Relaxed crystal structures

YAgBi2 (P4/nmm), relaxed in r2SCAN+rVV10:
{"group": "P4/nmm", "origin": 2, "cell": {"a": 4.46, "c": 10.436}, "sites": [["Y", "2c", 0.25, 0.25, 0.2556], ["Ag", "2a", 0.75, 0.25, 0], ["Bi", "2b", 0.75, 0.25, 0.5], ["Bi", "2c", 0.25, 0.25, 0.8135]]}

PtAgBi2 (P-3m1), relaxed in r2SCAN+rVV10:
{"group": "P-3m1", "cell": {"a": 4.433, "c": 5.667}, "sites": [["Pt", "1a", 0, 0, 0], ["Ag", "1b", 0, 0, 0.5], ["Bi", "2d", "1/3", "2/3", 0.2166]]}

YAgBi2 (P4/nmm), relaxed in vdW-DF-cx:
{"group": "P4/nmm", "origin": 2, "cell": {"a": 4.49, "c": 10.09}, "sites": [["Y", "2c", 0.25, 0.25, 0.2499], ["Ag", "2a", 0.75, 0.25, 0], ["Bi", "2b", 0.75, 0.25, 0.5], ["Bi", "2c", 0.25, 0.25, 0.8088]]}
